Relaxed structures: Fm-3m SrS(100) on Pm-3m CsPbBr3(100)

2 cells of SrS(100) on 1 of CsPbBr3(100), with [010] along [010]; the film is strained by −2.4% and −2.4% in the plane and +1.0% along its normal. The learned potential PET-MAD placed the film on the substrate, for up to three pairs of terminations. DFT then relaxed up to 6 Å on each side of the interface, with the rest of the substrate held and the rest of the film rigid, and the same atoms of each slab alone.

The interface (12 Br, 4 Cs, 4 Pb, 12 S and 12 Sr atoms), relaxed in r2SCAN+rVV10:
44
Lattice="5.8804 0 0 0 5.8804 0 0 0 53.76" pbc="T T F"
Br 2.912 2.928 7.448
Cs 5.874 5.877 8.099
Pb 2.93 2.939 10.344
Br 5.871 2.929 10.542
Br 2.921 5.877 10.538
Cs 0 0 13.418
Br 2.94 2.94 13.418
Br 2.94 0 16.358
Br 0 2.94 16.358
Pb 2.94 2.94 16.358
Cs 0 0 19.298
Br 2.94 2.94 19.298
Br 2.94 0 22.238
Br 0 2.94 22.238
Pb 2.94 2.94 22.238
Cs 0.032 0.02 25.087
Br 2.92 2.928 25.176
Br 2.918 0.002 27.973
Br 5.867 2.946 27.972
Pb 2.927 2.942 28.19
Sr 2.92 0 31.141
S 2.921 2.94 31.068
Sr 5.861 2.94 31.14
S 5.86 0 31.236
S 2.92 -0.001 34.171
Sr 5.86 0 34.173
Sr 2.921 2.94 34.196
S 5.861 2.94 34.171
S 2.92 2.94 37.207
Sr 5.86 2.94 37.207
Sr 2.92 5.88 37.207
S 5.86 5.88 37.207
Sr 2.92 2.94 40.248
S 5.86 2.94 40.248
S 2.92 5.88 40.248
Sr 5.86 5.88 40.248
Sr 2.924 0.002 43.292
S 5.865 0.004 43.274
S 2.925 2.944 43.274
Sr 5.865 2.942 43.292
S 2.925 0.002 46.303
Sr 5.865 0.001 46.259
Sr 2.925 2.941 46.259
S 5.865 2.943 46.303

The strained slab of Fm-3m SrS(100) alone (12 S and 12 Sr atoms), relaxed in r2SCAN+rVV10:
24
Lattice="5.8804 0 0 0 5.8804 0 0 0 28.8" pbc="T T F"
S 2.923 2.939 6.822
S 5.864 5.879 6.822
Sr 5.863 2.939 6.865
Sr 2.923 5.879 6.869
Sr 5.86 0.001 9.836
Sr 2.921 2.94 9.837
S 2.92 0 9.856
S 5.861 2.941 9.854
S 2.919 2.938 12.881
Sr 5.859 2.938 12.881
Sr 2.919 5.878 12.881
S 5.859 5.878 12.881
Sr 2.919 2.938 15.923
S 5.859 2.938 15.923
S 2.919 5.878 15.923
Sr 5.859 5.878 15.923
S 5.864 0.002 18.948
S 2.924 2.942 18.948
Sr 2.923 0 18.966
Sr 5.864 2.941 18.966
Sr 2.924 2.939 21.934
Sr 5.864 5.88 21.934
S 2.924 0.001 21.978
S 5.864 2.941 21.978

The interface (12 Br, 4 Cs, 4 Pb, 12 S and 12 Sr atoms), relaxed in r2SCAN+rVV10:
44
Lattice="5.8804 0 0 0 5.8804 0 0 0 53.76" pbc="T T F"
Pb 2.93 2.936 7.391
Br 5.873 2.933 7.757
Br 2.932 5.874 7.758
Br 2.932 2.935 10.22
Cs 5.879 5.877 10.239
Br 2.94 0 13.217
Br 0 2.94 13.217
Pb 2.94 2.94 13.217
Cs 0 0 16.157
Br 2.94 2.94 16.157
Br 2.94 0 19.097
Br 0 2.94 19.097
Pb 2.94 2.94 19.097
Cs 0 0 22.037
Br 2.94 2.94 22.037
Br 0.065 2.931 24.872
Br 3.13 5.874 24.924
Pb 2.996 2.933 25.021
Cs 0.417 5.876 27.434
Br 2.675 2.929 27.956
Sr 2.179 2.919 31.107
S 2.112 5.86 31.125
S 5.126 2.918 31.197
Sr 5.057 5.858 31.337
S 2.172 2.919 34.194
Sr 5.111 2.918 34.205
Sr 2.151 5.859 34.192
S 5.091 5.859 34.245
Sr 2.164 2.918 37.241
S 5.104 2.918 37.241
S 2.164 5.859 37.241
Sr 5.104 5.859 37.241
S 2.164 2.918 40.282
Sr 5.104 2.918 40.282
Sr 2.164 5.859 40.282
S 5.104 5.859 40.282
Sr 2.168 2.921 43.326
S 5.109 2.923 43.308
S 2.169 5.863 43.308
Sr 5.109 5.861 43.326
S 2.169 2.921 46.337
Sr 5.109 2.92 46.293
Sr 2.169 5.86 46.293
S 5.109 5.861 46.337
